Relaxed structures: amorphous Ti56Nb36Ge8 oxide

A learned potential made each cell by melting and quenching, and DFT then relaxed it at 0 K.

A cell of the glass, with its volume free (Ge2Nb12O70Ti18), relaxed in r2SCAN+rVV10:
102
Lattice="10.722 0 0 0 10.722 0 0 0 10.722" pbc="T T T"
O 5.735 2.027 0.107
O 0.482 8.225 0.438
O 6.262 5.626 0.493
O 8.109 7.684 0.455
Ti 2.684 4.629 0.69
O 1.893 6.275 0.982
Ge 0.343 2.326 1.147
O 7.962 1.334 1.164
O 2.994 8.811 1.25
O 1.824 3.19 1.386
O 8.512 4.904 1.514
O 9.892 9.964 1.485
Ti 9.154 8.2 1.789
Ti 5.972 1.728 1.991
O 5.526 10.476 2
O 3.858 4.995 2.089
Ti 1.699 7.76 2.085
O 6.259 3.582 2.41
Nb 6.887 5.604 2.436
O 5.927 7.394 2.372
O 10.288 1.757 2.577
O 10.549 7.149 2.606
O 7.877 9.378 2.649
Nb 8.858 0.425 2.66
O 4.341 2.046 2.702
Nb 5.812 9.097 3.128
O 8.27 6.925 3.171
Nb 4.342 3.803 3.433
O 1.308 9.393 3.352
O 7.167 1.176 3.515
O 2.589 7.206 3.581
O 0.026 4.49 3.666
O 5.724 5.35 3.98
O 2.601 3.489 4.058
O 8.152 4.742 4.133
Nb 9.778 6.033 4.121
O 4.168 9.121 4.326
O 9.161 0.235 4.561
Nb 2.175 8.668 4.742
Ge 1.032 3.511 4.791
O 6.536 9.578 4.845
O 0.452 7.26 4.972
O 0.416 1.948 5.282
O 5.038 3.522 5.305
Ti 6.816 4.3 5.304
Nb 7.313 0.701 5.541
O 5.194 0.942 5.569
O 7.37 2.515 5.918
O 0.529 9.487 6.046
O 2.88 10.237 6.033
Ti 10.468 0.439 6.069
O 1.084 4.677 6.066
O 9.32 6.171 6.082
Nb 4.801 9.751 6.246
O 5.074 7.813 6.461
O 6.834 5.451 6.631
Ti 4.502 2.37 6.731
O 2.805 2.889 6.758
O 2.204 7.862 6.755
O 8.788 0.271 6.899
Nb 0.046 7.447 6.858
O 6.499 10.362 7.091
O 9.05 8.269 7.253
O 3.283 5.499 7.365
Ti 7.891 6.689 7.508
Ti 1.946 9.67 7.73
O 0.632 0.59 7.782
Nb 1.785 4.205 7.828
Nb 3.983 7.092 7.888
O 4.17 0.991 8.042
O 0.033 3.464 8.043
O 0.6 6.074 8.021
O 3.914 9.249 8.062
O 5.23 3.223 8.272
Ti 7.955 9.794 8.303
O 7.011 8.12 8.503
O 0.582 8.462 8.569
O 5.403 6.128 8.938
O 9.019 1.663 9.029
Ti 0.042 1.957 9.006
O 8.162 5.89 9.036
O 2.189 2.542 9.215
O 6.95 0.06 9.494
O 2.968 7.494 9.5
O 9.338 9.79 9.517
O 2.003 10.014 9.556
Nb 3.952 1.901 9.652
Ti 5.773 4.413 9.694
O 1.96 5.011 9.655
Ti 1.044 6.754 9.846
O 7.462 3.609 9.862
Ti 7.533 1.629 10.126
Ti 6.572 7.306 10.198
Ti 0.197 9.797 10.297
O 10.27 5.99 10.423
Ti 3.633 9.271 10.398
O 4.166 3.886 10.46
Ti 8.971 4.743 10.541
O 5.329 8.496 10.518
O 3.796 0.426 10.702
O 0.495 0.982 10.716
O 10.179 3.291 10.688

A cell of the glass, with its volume free (Ge3Nb10O67Ti18), relaxed in r2SCAN+rVV10:
98
Lattice="10.5615 0 0 0 10.5615 0 0 0 10.5615" pbc="T T T"
O 5.169 5.603 0.11
O 9.13 1.603 0.545
Ge 9.128 7.664 0.593
O 0.832 10.165 0.638
Nb 9.632 3.36 0.708
Ge 6.753 5.394 0.784
Ti 2.289 2.463 0.883
O 7.658 6.852 1.107
O 4.394 9.442 1.171
O 5.226 1.767 1.337
Ti 5.845 0.054 1.519
O 0.785 3.367 1.46
Ti 9.454 10.533 1.465
O 2.063 8.025 1.687
Nb 2.672 9.811 1.707
O 7.584 0.03 2.019
O 9.579 8.545 2.064
O 2.204 1.153 2.291
O 8.963 4.084 2.323
O 6.23 4.588 2.251
O 0.472 5.852 2.386
O 3.238 3.321 2.509
Ti 5.106 3.203 2.649
O 10.007 0.637 2.944
Ti 1.739 6.863 3.065
O 3.439 6.061 3.222
O 5.398 10.318 3.334
O 6.389 2.182 3.571
O 2.985 9.669 3.613
Ti 10.075 4.784 3.675
Ti 2.381 2.3 3.926
O 8.946 6.449 3.943
O 0.363 3.056 4.028
O 0.785 8.282 3.995
Ti 7.009 0.318 4.217
Nb 9.382 8.265 4.188
O 7.808 9.219 4.188
O 5.027 3.956 4.401
Nb 4.754 5.963 4.543
O 5.212 7.831 4.482
Ti 10.119 1.521 4.701
O 1.405 0.914 4.784
O 3.843 1.621 4.755
O 8.247 1.661 4.812
O 1.01 5.582 4.842
Nb 7.057 3.5 4.907
O 6.712 5.482 4.924
Nb 4.489 9.506 5.02
O 8.83 4.275 5.111
Ti 1.496 9.629 5.198
O 10.043 10.061 5.192
O 2.754 8.17 5.523
O 2.398 3.355 5.597
O 5.978 10.542 5.678
O 3.712 5.806 6.009
Ti 8.217 6.244 5.987
O 9.394 7.677 6.029
Ti 1.923 5.025 6.264
O 3.166 10.366 6.287
O 10.102 1.549 6.638
O 6.923 7.28 6.64
Nb 3.353 1.891 6.74
O 6.681 3.143 6.652
O 0.939 9.219 6.949
O 4.687 8.549 7.05
Ti 9.837 10.257 7.117
O 0.751 4.19 7.528
Nb 2.767 8.189 7.505
O 8.469 5.26 7.579
O 1.545 6.597 7.557
O 8.104 9.949 7.614
O 1.843 1.58 7.699
O 3.643 3.76 7.725
Ge 5.652 7.201 7.869
O 4.554 1.276 8.068
O 5.896 5.402 8.196
Ti 0.119 2.566 8.296
Nb 7.423 3.917 8.372
O 8.745 2.634 8.506
O 3.938 6.797 8.508
O 10.372 0.29 8.769
O 2.469 9.281 8.989
Ti 0.725 5.67 9.066
Nb 4.141 4.83 9.209
O 6.431 8.096 9.197
Ti 7.297 9.632 9.189
O 5.8 3.205 9.324
Ti 1.459 0.193 9.567
O 10.292 4.187 9.668
Ti 4.826 1.717 9.809
O 2.276 5.33 9.801
O 1.023 2.119 9.913
O 6.154 0.285 10.079
O 10.258 6.885 10.089
O 3.634 3.227 10.398
O 7.856 4.386 10.391
O 8.651 9.224 10.376
O 3.073 0.8 10.533

A cell of the glass, with its volume free (Ge2Nb12O68Ti17), relaxed in r2SCAN+rVV10:
99
Lattice="10.8243 0 0 0 10.8243 0 0 0 10.8243" pbc="T T T"
O 2.922 6 0.012
Ti 1.398 2.712 0.345
Nb 6.692 5.409 0.361
Ti 6.303 1.804 0.484
Nb 2.311 10.052 0.583
O 0.803 4.442 0.657
O 6.347 3.643 0.783
Ti 4.267 7.352 0.879
O 6.602 10.637 0.881
Ti 1.172 6.127 0.996
Ti 8.513 0.068 1.077
O 8.805 9.006 1.113
O 8.042 6.331 1.183
O 0.675 9.786 1.304
O 10.538 7.346 1.42
O 2.524 7.771 1.645
O 5.339 6.037 1.822
O 3.648 10.676 1.791
O 9.657 1.385 1.882
O 5.107 8.484 2.067
O 1.384 2.159 2.169
Ti 5.313 10.282 2.276
O 5.868 1.586 2.359
Ti 8.827 7.646 2.454
O 1.313 5.878 2.939
O 7.948 0.025 3.078
Nb 10.624 2.224 3.166
O 10.381 4.062 3.206
O 7.209 7.776 3.368
O 7.078 5.075 3.456
Ti 2.481 7.411 3.515
O 9.69 9.004 3.59
Nb 5.86 6.513 3.728
O 3.899 6.453 3.897
O 9.548 6.587 3.859
Nb 6.827 1.336 3.989
O 8.237 2.618 3.965
O 5.25 10.681 4.126
O 3.011 9.057 4.156
Nb 10.777 5.457 4.465
O 10.343 0.964 4.597
Ti 9.307 10.154 4.785
Ti 7.605 4.113 4.943
O 1.107 7.329 4.867
O 5.887 2.739 5.022
O 0.922 2.798 5.308
O 5.528 7.912 5.437
Ti 3.837 10.123 5.376
O 7.657 0.329 5.529
O 2.618 0.587 5.534
O 9.223 4.649 5.488
O 5.877 5.466 5.494
O 0.279 9.993 5.749
O 3.458 4.054 5.8
Ti 0.922 1.081 6.141
Ge 1.06 8.512 6.141
O 0.778 5.275 6.326
O 8.675 9.041 6.328
Ti 5.155 3.701 6.459
Ti 1.914 3.753 6.594
O 2.645 8.999 6.726
O 5.24 10.361 6.755
O 7.139 3.754 6.863
Nb 5.812 6.956 6.962
O 7.656 6.262 7.125
Nb 7.049 10.172 7.091
O 10.815 7.686 7.293
O 10.518 0.858 7.628
O 1.938 2.161 7.573
O 4.637 2.515 7.71
Ti 8.843 7.655 7.668
O 4.907 5.25 7.802
O 6.914 8.378 7.899
Ge 8.23 4.586 8.008
O 9.649 5.696 8.232
Ti 0.631 6.066 8.244
O 4.446 7.666 8.171
O 7.75 0.415 8.364
O 9.023 3.054 8.436
O 2.09 4.804 8.367
O 2.205 7.171 8.41
O 3.27 10.743 8.523
Ti 2.993 8.987 8.684
Nb 3.49 1.755 9.024
Nb 3.583 5.993 9.022
Nb 9.497 1.373 9.089
O 9.14 8.221 9.33
O 7.38 5.012 9.494
O 1.34 9.236 9.733
O 5.026 1.449 10.099
O 2.906 3.187 10.137
O 0.409 6.802 10.064
O 0.018 2.212 10.16
O 5.247 6.461 10.249
O 9.697 10.577 10.34
O 3.753 8.823 10.458
O 2.224 0.899 10.619
O 8.023 1.608 10.746
Nb 10.425 8.608 10.701

A cell of the glass, with its volume free (Ge3Nb12O70Ti17), relaxed in r2SCAN+rVV10:
102
Lattice="10.8209 0 0 0 10.8209 0 0 0 10.8209" pbc="T T T"
Ti 3.788 3.768 0.02
O 4.178 8.47 0.147
O 0.676 10.66 0.076
Ti 5.345 7.116 0.403
O 7.143 7.593 0.473
O 7.512 3.808 0.563
O 8.518 1.224 0.717
O 10.235 8.586 0.699
Nb 9.457 3.238 0.818
O 4.677 5.361 0.836
O 2.022 4.896 0.928
O 5.843 0.627 1.05
Nb 9.852 10.688 1.156
O 10.724 1.931 1.4
O 10.239 4.77 1.71
O 4.501 3.044 1.816
O 2.702 1.013 2.089
O 5.19 7.298 2.311
O 8.522 9.826 2.267
Nb 4.58 1.022 2.58
Ti 4.783 4.689 2.595
Nb 1.171 5.098 2.602
O 8.514 3.21 2.707
O 4.393 9.949 2.747
O 8.589 6.852 2.81
O 0.179 10.64 2.773
Ti 1.171 1.541 2.938
O 6.524 4.951 2.961
O 3.148 5.542 3.131
O 0.735 7.01 3.059
O 1.437 3.392 3.213
Ge 8.402 8.495 3.385
O 6.561 1.018 3.634
Nb 8.294 5.106 3.565
Nb 4.878 8.392 3.733
O 9.975 1.679 4.044
O 6.795 8.877 4.023
Ti 8.105 1.988 4.076
O 4.231 1.659 4.267
O 10.179 4.8 4.304
O 9.786 8.806 4.471
O 4.541 4.193 4.64
O 2.998 7.846 4.567
O 1.439 1.154 4.724
Nb 0.862 7.741 4.767
Nb 10.387 10.792 4.86
O 5.154 6.83 4.95
O 1.261 9.537 4.996
O 7.681 3.417 5.149
O 8.395 0.229 5.152
O 1.59 5.775 5.197
Nb 3.62 5.816 5.15
O 7.845 5.93 5.182
O 4.735 9.727 5.302
Ti 6.538 10.63 5.372
Ti 4.813 2.609 5.834
Ti 0.042 4.868 5.943
O 10.422 6.982 6.179
O 5.931 1.182 6.308
Ti 3.201 9.261 6.281
O 0.733 3.284 6.403
O 10.759 0.414 6.611
Ti 7.405 4.794 6.588
O 6.939 9.272 6.646
Nb 1.577 1.598 6.717
O 3.306 2.543 6.723
O 1.877 7.915 6.868
O 2.752 10.809 6.867
O 5.777 3.862 7.006
O 9.311 4.691 7.042
O 3.662 5.56 7.004
O 6.253 6.298 7.152
Ge 0.463 7.356 7.698
O 4.353 8.705 7.739
Nb 6.361 8.086 7.896
Ti 4.906 5.165 8.277
O 0.583 5.668 8.257
O 1.366 1.509 8.594
O 7.538 4.725 8.628
O 7.97 7.853 8.716
O 10.547 8.447 8.836
Ti 9.565 4.773 8.955
O 6.906 1.515 9.263
O 3.078 4.857 9.416
O 5.305 6.635 9.362
O 2.208 9.601 9.366
O 6.072 9.578 9.429
Ti 4.056 9.514 9.478
O 5.184 3.675 9.61
O 9.057 3.045 9.672
Ti 7.097 3.33 9.738
O 3.952 0.46 9.843
Ge 1.475 5.336 10.006
Ti 2.143 0.834 10.057
O 0.178 4.117 10.109
O 9.34 6.155 10.077
O 1.532 7.07 10.322
Ti 0.831 8.729 10.295
Ti 8.692 7.875 10.432
O 8.574 9.905 10.388
Nb 6.963 0.16 10.472
O 2.571 2.468 10.748

A cell of the glass, with its volume free (Ge3Nb10O67Ti18), relaxed in r2SCAN+rVV10:
98
Lattice="10.7729 0 0 0 10.7729 0 0 0 10.7729" pbc="T T T"
Nb 7.571 2.412 0.082
Ti 4.494 4.354 0.136
Nb 3.064 7.649 0.133
O 1.105 7.64 0.188
Nb 6.436 7.631 0.216
O 6.96 9.484 0.193
O 4.694 8.777 0.392
Nb 2.285 1.335 0.486
Ti 8.57 10.458 0.58
O 2.727 5.554 0.704
O 1.002 10.742 0.702
O 3.817 0.582 1.217
O 6.91 0.928 1.245
Ti 5.47 10.458 1.22
O 1.473 2.813 1.435
Nb 1.184 4.733 1.395
O 8.16 3.191 1.77
O 4.586 3.998 1.898
O 6.614 7.397 2.019
O 2.822 8.146 2.007
O 9.271 10.314 2.204
O 0.344 5.76 2.698
O 5.639 9.984 2.886
O 8.58 5.663 3.266
O 0.036 8.34 3.261
Ge 1.784 8.504 3.344
Ti 7.801 3.817 3.404
Ge 4.524 4.846 3.425
O 6.388 4.984 3.375
O 2.699 4.688 3.651
O 4.695 6.603 3.716
Ti 7.006 6.803 3.749
Ge 9.946 6.775 3.689
O 1.749 10.233 3.709
O 8.547 7.992 3.905
Nb 9.448 10.094 4.084
O 6.685 2.537 4.202
O 2.93 2.056 4.289
O 9.923 1.133 4.407
O 7.718 10.459 4.635
O 2.274 7.468 4.675
Ti 5.947 10.007 4.744
Nb 2.901 0.366 4.945
O 6.152 8.119 4.934
O 4 9.399 4.868
O 8.801 3.757 5.064
O 4.652 4.083 5.063
Ti 4.038 7.59 5.135
O 4.908 0.767 5.235
O 0.838 3.166 5.323
Nb 2.548 3.859 5.388
O 10.285 6.277 5.387
Ti 5.545 2.471 5.555
Ti 10.01 2.45 5.759
O 7.448 6.253 5.805
O 10.221 9.609 5.79
Ti 9.04 5.312 6.263
O 2.422 5.433 6.453
O 2.13 0.409 6.582
O 6.246 9.68 6.73
O 4.691 6.939 6.753
O 3.47 2.826 6.86
Nb 6.874 7.885 6.937
O 6.498 1.989 7.005
O 9.909 1.161 7.057
O 9.99 3.865 7.18
O 2.428 8.609 7.212
O 8.564 8.392 7.316
Ti 1.917 6.877 7.519
Nb 9.649 10.144 7.542
Ti 6.28 0.538 8.108
O 6.25 5.081 8.057
O 8.814 5.739 8.112
Ti 2.71 10.211 8.19
O 4.424 10.68 8.211
O 0.446 6.31 8.349
Ti 4.82 6.154 8.438
O 8.002 10.659 8.368
Ti 2.915 2.987 8.638
O 0.431 9.848 8.566
O 1.306 3.691 8.68
O 6.164 7.634 8.735
Ti 10.481 4.665 8.831
O 3.981 4.527 8.951
O 3.038 6.869 8.995
O 2.251 1.172 9.318
Ti 7.557 5.061 9.321
O 8.701 3.652 9.637
O 6.309 1.48 9.651
O 2.575 9.279 9.881
Ti 0.576 9.277 10.398
O 3.535 2.822 10.52
O 6.312 3.999 10.547
O 7.778 6.42 10.546
O 9.541 9.196 10.472
O 9.056 1.262 10.575
O 4.902 6.354 10.583
O 0.049 4.82 10.764

A cell of the glass, with its volume free (Ge2Nb12O70Ti18), relaxed in r2SCAN+rVV10:
102
Lattice="10.8367 0 0 0 10.8367 0 0 0 10.8367" pbc="T T T"
O 7.245 8.929 0.044
O 0.182 0.67 0.114
O 4.247 1.158 0.103
Nb 10.258 6.94 0.121
O 1.412 7.714 0.244
Nb 7.261 4.518 0.526
O 8.728 5.499 0.473
O 4.023 6.552 0.532
Nb 0.93 9.943 0.486
O 10.508 3.057 0.602
O 4.844 3.563 0.768
O 2.244 2.43 1.077
Nb 1.026 4.176 1.085
O 6.854 0.936 1.284
Ti 4.313 5.064 1.628
Ti 7.184 10.031 1.59
O 6.145 5.761 1.731
O 9.424 7.638 1.687
O 2.618 10.316 1.734
O 0.105 5.727 1.754
Ti 3.272 1.193 1.859
O 2.541 5.068 2.349
O 0.435 9.598 2.373
O 8.728 10.214 2.411
O 7.221 3.679 2.455
Ti 6.503 2.033 2.665
O 6.006 9.724 2.92
O 4.727 1.552 3.039
O 0.636 3.653 3.136
Ti 10.127 6.911 3.199
O 3.678 8.114 3.157
Ti 2.057 9.09 3.401
O 4.751 4.698 3.48
O 1.206 7.388 3.493
O 2.391 1.504 3.568
Nb 6.656 5.565 3.694
Ti 9.994 10.295 3.748
O 10.51 1.203 3.77
O 8.625 5.782 3.762
Ti 1.813 5.474 4.017
O 6.087 7.259 3.963
O 7.325 1.396 4.12
O 9.518 8.279 4.308
Nb 4.955 8.941 4.289
O 3.307 10.07 4.449
Nb 0.956 2.415 4.483
O 0.09 5.695 4.813
Ti 3.903 1.192 4.872
O 0.783 9.82 4.854
O 2.342 3.907 5.005
O 3.068 6.203 5.143
O 5.313 0.054 5.349
O 8.917 10.425 5.326
O 8.776 3.625 5.444
Ti 4.3 4.48 5.373
O 6.22 4.892 5.395
Ti 7.209 0.317 5.551
O 4.631 2.689 5.572
Ti 9.375 5.344 5.65
O 6.797 9.098 5.713
O 2.374 1.385 6.031
Ti 8.696 8.498 6.001
O 4.592 8.079 6.093
O 8.379 6.737 6.225
O 0.101 2.419 6.291
Ge 0.77 9.483 6.599
O 2.16 8.489 6.752
O 7.726 1.368 6.947
Ti 3.017 6.892 6.952
O 4.314 5.291 7.098
O 10.166 8.635 7.101
Nb 8.804 2.891 7.182
O 10.06 4.731 7.404
Ti 1.415 1.67 7.517
Nb 5.798 8.532 7.477
O 0.711 0.014 7.698
O 1.636 6.064 7.748
O 7.431 3.962 7.825
O 7.699 9.141 7.867
O 6.285 6.844 7.966
Ti 5.915 4.983 8.184
Ge 0.661 4.804 8.437
O 5.071 10.083 8.351
O 1.647 3.346 8.53
O 3.874 7.574 8.613
O 9.922 2.352 8.709
O 2.939 1.328 8.854
O 4.707 3.524 8.878
O 9.115 7.252 9.497
Nb 8.515 9.168 9.585
Ti 3.91 10.693 9.648
O 8.705 0.172 9.886
O 6.276 5.225 9.92
O 2.267 9.791 9.87
Nb 3.482 2.925 10.032
O 0.256 5.291 10.092
Ti 9.453 1.856 10.368
Nb 3.288 7.871 10.388
O 10.261 9.028 10.563
O 7.949 2.864 10.66
O 2.559 4.491 10.67
O 4.469 9.224 10.812
